Relaxed structures: NbC on BP(110)

The contact is strained to fit the semiconductor's face, in one or more orientations, and the learned potential PET-MAD chose the terminations. DFT then relaxed each cell, with the semiconductor's middle held.

A periodic cell with two interfaces (B22C14Nb16P24), relaxed in r2SCAN:
76
Lattice="3.2046 4.532 0 -3.2046 4.532 0 -0.004 2.4769 31.2542" pbc="T T T"
P 0 3.399 0.801
B -1.602 6.798 0.801
B 1.602 6.798 0.801
P 0 7.931 0.801
B 0 4.532 2.403
P -1.602 5.665 2.403
P 1.602 5.665 2.403
B 0 9.064 2.403
P 0 3.399 4.006
B -1.602 6.798 4.006
B 1.602 6.798 4.006
P 0 7.931 4.006
B -0.001 4.539 5.609
P -1.604 5.66 5.604
P 1.601 5.66 5.604
B -0.001 9.071 5.609
P -0.002 3.42 7.221
B -1.604 6.825 7.164
B 1.6 6.825 7.164
P -0.002 7.953 7.221
P -1.603 5.874 8.864
P 1.601 5.874 8.864
Nb -0.001 4.139 9.716
Nb -0.001 8.671 9.716
C -1.604 4.067 11.204
C 1.601 4.067 11.204
Nb -1.604 6.338 11.364
Nb 1.601 6.338 11.364
C -0.001 1.799 12.805
Nb -0.002 4.064 12.809
C -0.001 6.331 12.805
Nb -0.002 8.596 12.809
C -1.604 4.067 14.409
C 1.601 4.067 14.409
Nb -1.604 6.315 14.383
Nb 1.601 6.315 14.383
C -0.002 1.78 15.972
Nb -0.001 4.055 15.994
C -0.002 6.312 15.972
Nb -0.001 8.587 15.994
C -1.604 4.068 17.547
C 1.601 4.068 17.547
Nb -1.604 6.315 17.581
Nb 1.601 6.315 17.58
C -0.002 1.821 19.097
Nb -0.003 4.062 19.145
C -0.002 6.353 19.097
Nb -0.003 8.594 19.145
Nb -1.604 6.34 20.538
Nb 1.6 6.34 20.538
C -1.604 4.021 20.811
C 1.601 4.021 20.811
B -1.604 4.63 22.308
B 1.601 4.63 22.308
P -0.002 5.851 22.526
P -0.001 10.383 22.526
P -1.604 8.133 24.014
P 1.601 8.135 24.015
B -0.002 2.481 24.066
B -0.001 7.013 24.066
B -1.606 4.749 25.628
B 1.599 4.747 25.627
P -0.003 5.882 25.655
P -0.004 10.414 25.655
B -0.004 2.477 27.249
B -0.004 7.009 27.249
P -1.606 8.142 27.249
P 1.598 8.142 27.249
B -1.606 4.743 28.851
B 1.598 4.743 28.851
P -0.004 5.876 28.851
P -0.004 10.408 28.851
B -0.004 2.477 30.453
B -0.004 7.009 30.453
P -1.606 8.142 30.453
P 1.598 8.142 30.453
